Relaxed surfaces of Pd13S2 (P-1)

Miller indices refer to the conventional cell with roughly a = 5.0 Å, b = 6.6 Å, c = 7.8 Å, alpha = 66.8°, beta = 88.3°, gamma = 82.5°. A slab's termination, or an adsorbate's site, needn't be the most stable one. Unless it was free, the lattice is the bulk crystal's, which may come from another functional.

A (001) slab (26 Pd and 4 S atoms), relaxed in r2SCAN:
30
Lattice="4.9644 0 0 0.8686 6.5369 0 0 0 27.4508" pbc="T T F"
S 4.126 3.228 7.449
Pd 2.803 6.177 7.425
Pd 1.203 2.271 7.835
Pd 5.327 5.079 8.173
Pd 3.672 1.275 8.64
Pd 2.838 4.081 9.133
Pd 1.046 0.27 9.801
Pd 5.213 3.122 10.25
Pd 4.38 5.866 10.664
Pd 2.804 1.998 11.156
Pd 1.93 4.898 11.696
S 1.133 2.895 12.295
Pd 0.145 0.905 12.356
Pd 4.257 3.929 12.972
Pd 2.661 0.059 13.206
Pd 2.132 2.667 14.245
Pd 1.404 5.333 14.479
Pd 4.648 1.82 15.094
S 4.528 6.368 15.156
Pd 3.731 4.364 15.755
Pd 1.989 0.728 16.295
Pd 1.281 3.396 16.787
Pd 5.412 6.14 17.201
Pd 3.747 2.456 17.649
Pd 2.823 5.181 18.317
Pd 1.121 1.45 18.811
Pd 5.299 4.183 19.278
Pd 3.59 0.455 19.616
Pd 2.858 3.085 20.026
S 1.535 6.034 20.002

A (023) slab (65 Pd and 10 S atoms), relaxed in r2SCAN:
75
Lattice="4.9644 0 0 2.1411 19.5643 0 0 0 25.7586" pbc="T T F"
S 1.678 2.853 6.977
Pd 2.537 4.551 8.139
Pd 3.776 12.255 8.142
Pd 0.351 0.026 8.229
Pd 2.769 1.367 8.178
Pd 5.064 5.959 8.25
Pd 2.613 7.208 8.347
Pd 5.058 8.657 8.287
Pd 6.268 13.205 8.285
Pd 5.029 15.586 8.28
Pd 2.49 16.853 8.274
Pd 5.004 18.28 8.264
Pd 4.933 3.074 8.35
Pd 2.599 9.888 8.397
S 5.541 10.911 8.659
S 3.023 14.618 8.687
Pd 4.409 1.282 10.437
Pd 2.073 2.883 10.419
Pd 4.136 4.717 10.441
Pd 4.228 13.603 10.437
Pd 1.734 15.179 10.534
Pd 4.147 16.747 10.526
Pd 6.597 18.116 10.498
Pd 4.089 19.509 10.514
Pd 1.646 5.938 10.569
Pd 4.266 7.531 10.567
Pd 4.309 10.477 10.579
Pd 1.818 11.811 10.565
Pd 1.691 8.993 10.771
S 5.133 3.083 11.522
S 2.609 7.388 11.993
Pd 5.873 13.263 12.701
Pd 3.631 14.989 12.662
Pd 5.771 16.717 12.69
Pd 3.436 11.936 12.765
Pd 3.241 17.977 12.766
Pd 5.821 19.529 12.761
Pd 1.101 1.441 12.879
Pd 3.487 2.917 12.997
Pd 1.102 4.47 12.992
Pd 5.871 10.511 12.994
Pd 3.536 5.73 13.068
Pd 5.677 7.457 13.097
Pd 3.434 9.184 13.058
S 1.734 15.058 13.766
S 4.175 19.363 14.237
Pd 2.652 13.453 14.988
Pd 5.218 2.938 15.245
Pd 5.16 5.699 15.232
Pd 2.609 7.268 15.224
Pd 2.524 10.636 15.193
Pd 4.999 11.97 15.179
Pd 5.041 14.915 15.192
Pd 2.697 16.508 15.19
Pd 0.128 -0.001 15.34
Pd 2.758 1.6 15.322
Pd 2.71 4.33 15.26
Pd 5.079 8.844 15.322
Pd 5.172 17.73 15.317
S 1.32 7.829 17.072
S 3.766 11.536 17.099
Pd 1.744 12.559 17.362
Pd 1.73 15.239 17.412
Pd 4.375 19.373 17.408
Pd 1.851 2.856 17.529
Pd 4.304 4.167 17.495
Pd 1.853 5.594 17.485
Pd 4.278 6.861 17.478
Pd 3.04 9.241 17.474
Pd 4.25 13.79 17.472
Pd 4.244 16.488 17.509
Pd 4.397 1.516 17.58
Pd 5.531 10.191 17.616
Pd 6.771 17.895 17.62
S 0.523 0.03 18.781

A (211) slab (65 Pd and 10 S atoms), relaxed in r2SCAN:
75
Lattice="7.9286 0 0 -2.4995 12.3234 0 0 0 25.9455" pbc="T T F"
S 4.487 6.783 7.235
Pd 5.907 8.596 7.969
Pd 2.776 2.547 8.142
Pd 3.106 5.275 8.262
Pd 6.244 5.846 8.26
Pd 4.804 0.658 8.404
Pd 7.35 1.495 8.387
Pd 0.491 4.178 8.43
Pd 0.874 6.903 8.399
Pd 3.294 8.272 8.403
Pd 4.205 10.987 8.355
Pd -1.019 11.158 8.39
Pd 5.382 3.357 8.532
Pd 1.636 10.38 8.578
S -0.034 8.92 8.923
S 1.474 0.995 9.066
Pd 3.138 0.583 10.531
Pd 3.479 3.587 10.518
Pd 4.492 6.223 10.463
Pd 5.031 9.396 10.486
Pd 0.919 2.602 10.64
Pd 6.824 4.568 10.636
Pd -0.749 7.386 10.607
Pd -2.421 12.122 10.631
Pd 5.897 1.616 10.724
Pd 1.49 5.488 10.67
Pd 1.956 8.341 10.736
Pd 2.869 11.283 10.749
Pd -0.116 10.229 10.86
S 3.921 7.92 11.728
S 5.247 3.467 11.769
Pd 1.498 0.806 12.774
Pd 2.134 3.973 12.918
Pd -0.152 5.807 12.912
Pd 3.404 9.718 12.934
Pd 1.287 11.536 12.939
Pd 6.487 0.096 13.034
Pd 4.201 1.929 13.027
Pd 7.132 2.951 12.973
Pd 2.548 6.69 13.006
Pd 5.729 7.684 12.994
Pd 0.431 8.508 13.011
Pd -1.893 10.542 12.952
Pd 4.837 5.097 13.172
S 1.088 2.436 14.177
S -0.085 10.305 14.218
Pd 3.951 7.997 15.086
Pd 0.438 4.286 15.222
Pd 0.966 6.943 15.197
Pd 1.88 9.885 15.209
Pd 4.845 0.414 15.275
Pd 7.44 1.334 15.31
Pd 5.416 3.3 15.306
Pd 6.256 6.104 15.315
Pd 4.585 10.84 15.339
Pd 2.856 2.316 15.428
Pd 3.197 5.319 15.415
Pd -1.196 8.83 15.46
Pd -0.656 12.003 15.482
S 4.861 4.907 16.88
S 3.869 9.306 17.023
Pd 0.953 2.546 17.414
Pd 2.199 7.846 17.368
Pd 5.844 1.724 17.515
Pd 1.531 5.244 17.541
Pd 0.541 9.954 17.543
Pd 2.961 11.322 17.546
Pd 6.913 4.407 17.558
Pd 4.854 7.068 17.555
Pd -0.369 7.238 17.591
Pd 0.091 0.056 17.685
Pd 3.229 0.627 17.683
Pd 3.559 3.356 17.803
Pd 5.857 9.629 17.977
S -0.652 11.443 18.71

A (103) slab (65 Pd and 10 S atoms), relaxed in r2SCAN:
75
Lattice="6.5944 0 0 1.1294 16.5456 0 0 0 23.3135" pbc="T T F"
S 3.097 3.123 6.618
S 1.627 12.213 7.137
Pd 5.104 15.525 7.191
Pd 2.396 7.592 7.469
Pd 4.995 8.871 7.541
Pd 0.992 10.076 7.481
Pd 3.732 11.451 7.48
Pd 5.095 2.509 7.618
Pd 1.088 3.726 7.613
Pd 3.8 5.04 7.599
Pd 6.358 6.269 7.617
Pd 6.127 12.908 7.581
Pd 2.487 14.25 7.631
Pd 6.513 0.126 7.695
Pd 2.432 1.244 7.695
Pd 5.678 10.789 9.343
S 4.855 15.267 9.316
Pd 4.481 6.934 9.441
Pd 5.756 4.409 9.545
Pd 1.686 5.573 9.516
Pd 6.869 8.301 9.47
Pd 3.07 9.741 9.516
Pd 1.618 12.172 9.476
Pd 0.452 1.968 9.647
Pd 3.127 3.181 9.596
Pd 4.216 13.186 9.646
Pd 7.012 14.715 9.604
Pd 4.547 0.761 9.67
S 2.391 7.652 9.675
Pd 2.809 16.048 9.712
Pd 6.373 6.343 11.443
S 5.474 10.808 11.529
Pd 5.246 2.58 11.646
Pd 3.763 5.4 11.648
Pd 1.024 10.197 11.591
Pd 6.332 12.844 11.557
Pd 2.216 14.025 11.62
Pd 6.404 0.063 11.693
Pd 1.001 3.892 11.722
Pd 4.856 8.688 11.666
Pd 3.374 11.509 11.667
Pd 4.874 15.317 11.657
Pd 2.287 1.244 11.757
S 3.145 3.281 11.785
Pd 2.246 7.746 11.871
S 6.229 6.436 13.639
Pd 4.072 13.328 13.644
Pd 6.94 14.586 13.602
Pd 4.404 0.903 13.668
Pd 5.493 10.907 13.717
Pd 1.573 12.121 13.667
Pd 2.736 15.919 13.709
Pd 0.407 1.917 13.838
Pd 5.55 4.347 13.797
Pd 1.75 5.788 13.843
Pd 6.933 8.515 13.797
Pd 2.864 9.679 13.768
Pd 4.138 7.154 13.872
Pd 2.942 3.3 13.97
S 4.894 15.367 13.997
Pd 6.187 12.844 15.619
Pd 2.106 13.962 15.619
Pd 2.493 1.18 15.732
Pd 2.261 7.82 15.696
Pd 4.819 9.049 15.714
Pd 0.937 10.363 15.7
Pd 3.524 11.579 15.696
Pd 7.262 16.384 15.683
Pd 4.888 2.637 15.834
Pd 1.033 4.013 15.832
Pd 3.625 5.217 15.772
Pd 6.224 6.497 15.844
Pd 4.645 15.109 16.122
S 0.398 1.876 16.176
S 5.522 10.965 16.695

A (010) slab (52 Pd and 8 S atoms), relaxed in r2SCAN:
60
Lattice="7.7553 0 0 0.2974 9.9244 0 0 0 26.2722" pbc="T T F"
S 1.973 1.218 7.446
Pd 0.31 9.822 7.663
Pd 2.872 3.652 7.781
S 2.022 5.736 7.768
Pd 2.987 9.003 8.018
Pd 5.81 8.307 8.336
Pd 5.589 3.163 8.381
Pd 0.672 7.346 8.555
Pd 0.47 2.335 8.752
Pd 3.764 6.566 8.872
Pd 3.428 1.474 9.212
Pd 6.296 5.713 9.344
Pd 6.091 0.786 9.592
Pd 1.151 4.812 9.667
Pd 1.451 9.834 10.151
Pd 4.045 4.201 10.289
Pd 4.294 9.062 10.439
Pd 7.034 8.246 10.745
Pd 6.728 3.317 10.827
Pd 1.941 7.235 10.963
Pd 1.641 2.522 11.19
Pd 4.875 6.528 11.594
Pd 4.606 1.644 11.757
Pd 7.513 5.736 11.828
Pd 7.298 0.881 12.053
S 3.339 3.438 12.23
S 3.447 8.096 12.317
Pd 2.307 0.199 12.746
Pd 2.36 5.293 12.974
Pd 5.469 9.062 13.038
Pd 5.231 4.244 13.234
Pd 0.584 8.013 13.298
Pd 0.34 3.183 13.526
S 7.253 5.21 13.955
S 7.361 9.868 14.043
Pd 3.105 2.501 14.219
Pd 3.187 7.57 14.444
Pd 5.797 1.738 14.515
Pd 5.825 6.778 14.678
Pd 1.006 0.859 15.082
Pd 1.004 6.072 15.309
Pd 3.675 0.065 15.445
Pd 3.667 5.06 15.527
Pd 6.406 4.244 15.833
Pd 6.655 9.106 15.983
Pd 1.493 3.472 16.121
Pd 1.793 8.494 16.605
Pd 4.312 2.596 16.68
Pd 4.404 7.593 16.929
Pd 6.974 1.907 17.06
Pd 6.936 6.741 17.4
Pd 2.177 1.047 17.52
Pd 2.273 5.96 17.718
Pd 4.814 0.219 17.891
Pd 4.89 4.999 17.936
Pd 7.714 4.303 18.255
S 0.923 7.57 18.504
Pd 7.828 9.654 18.491
Pd 2.634 3.484 18.609
S 0.675 2.164 18.826
